Relaxed crystal structures

Li2SrGeS4 (I-42m), relaxed in rev-vdW-DF2:
{"group": "I-42m", "cell": {"a": 6.55, "c": 7.762}, "sites": [["Ge", "2a", 0, 0, 0], ["Sr", "2b", 0, 0, 0.5], ["Li", "4d", 0, 0.5, 0.25], ["S", "8i", 0.198, 0.198, 0.1643]]}

Rb2GeS3 (C2/m), relaxed in rev-vdW-DF2:
{"group": "C2/m", "cell": {"a": 13.4, "b": 6.874, "c": 9.623, "beta": 125.03}, "sites": [["Rb", "4i", 0.5821, 0, 0.3639], ["Rb", "4i", 0.8072, 0, 0.1841], ["Ge", "4i", 0.1203, 0, 0.1863], ["S", "4i", 0.2976, 0, 0.2257], ["S", "4i", 0.1135, 0, 0.407], ["S", "4g", 0, 0.2471, 0]]}

Na2MgGeS4 (I-4), relaxed in rev-vdW-DF2:
{"group": "I-4", "cell": {"a": 6.476, "c": 9.055}, "sites": [["Ge", "2a", 0, 0, 0], ["Na", "2b", 0, 0, 0.5], ["Mg", "2c", 0, 0.5, 0.25], ["Na", "2d", 0, 0.5, 0.75], ["S", "8g", 0.1923, 0.2248, 0.1281]]}

CuAlGeS4 (I-4), relaxed in rev-vdW-DF2:
{"group": "I-4", "cell": {"a": 5.24, "c": 10.187}, "sites": [["Ge", "2a", 0, 0, 0], ["Cu", "2b", 0, 0, 0.5], ["Al", "2c", 0, 0.5, 0.25], ["S", "8g", 0.2562, 0.235, 0.1314]]}

Rb2Cu2GeS4 (C222), relaxed in rev-vdW-DF2:
{"group": "C222", "cell": {"a": 5.287, "b": 13.454, "c": 5.628}, "sites": [["Ge", "2a", 0, 0, 0], ["Cu", "2d", 0, 0, 0.5], ["Cu", "2c", 0.5, 0, 0.5], ["Rb", "4k", 0.25, 0.25, 0.743], ["S", "8l", 0.2438, 0.0992, 0.2357]]}

Li3CuGeS4 (P-42m), relaxed in rev-vdW-DF2:
{"group": "P-42m", "cell": {"a": 5.422, "c": 5.406}, "sites": [["Ge", "1a", 0, 0, 0], ["Cu", "1d", 0.5, 0.5, 0], ["Li", "1b", 0.5, 0.5, 0.5], ["Li", "2f", 0.5, 0, 0.5], ["S", "4n", 0.2451, 0.2451, 0.2369]]}

Na3CuGeS4 (C2), relaxed in rev-vdW-DF2:
{"group": "I2", "cell": {"a": 6.155, "b": 10.99, "c": 6.095, "beta": 101.14}, "sites": [["Ge", "2a", 0, 0, 0], ["Cu", "2b", 0.5, 0.6239, 0], ["Na", "2a", 0, 0.6671, 0], ["Na", "4c", 0.1915, 0.3715, 0.7983], ["S", "4c", 0.2165, 0.1166, 0.8202], ["S", "4c", 0.2206, 0.8755, 0.2286]]}

Rb2Cu2GeS4 (C222), relaxed in rev-vdW-DF2:
{"group": "C222", "cell": {"a": 5.744, "b": 13.136, "c": 5.859}, "sites": [["Ge", "2a", 0, 0, 0], ["Cu", "4f", 0.2699, 0, 0.5], ["Rb", "4k", 0.25, 0.25, 0.7407], ["S", "8l", 0.2247, 0.104, 0.2166]]}

Cs2Cu2GeS4 (C222), relaxed in rev-vdW-DF2:
{"group": "C222", "cell": {"a": 5.866, "b": 13.565, "c": 5.947}, "sites": [["Ge", "2a", 0, 0, 0], ["Cu", "4f", 0.2647, 0, 0.5], ["Cs", "4k", 0.25, 0.25, 0.7357], ["S", "8l", 0.2251, 0.098, 0.2153]]}

Ba3GeSeS4 (R3m), relaxed in rev-vdW-DF2:
{"group": "R3m", "cell": {"a": 9.305, "c": 10.644}, "sites": [["Ba", "9b", 0.1629, 0.8371, 0], ["Ge", "3a", 0, 0, 0.6207], ["Se", "3a", 0, 0, 0.1787], ["S", "3a", 0, 0, 0.8292], ["S", "9b", 0.1304, 0.8696, 0.5433]]}

Ba3GeTeS4 (R3m), relaxed in r2SCAN:
{"group": "R3m", "cell": {"a": 9.573, "c": 10.949}, "sites": [["Ba", "9b", 0.1596, 0.8404, 0], ["Ge", "3a", 0, 0, 0.6251], ["Te", "3a", 0, 0, 0.1866], ["S", "3a", 0, 0, 0.8284], ["S", "9b", 0.1263, 0.8737, 0.5504]]}
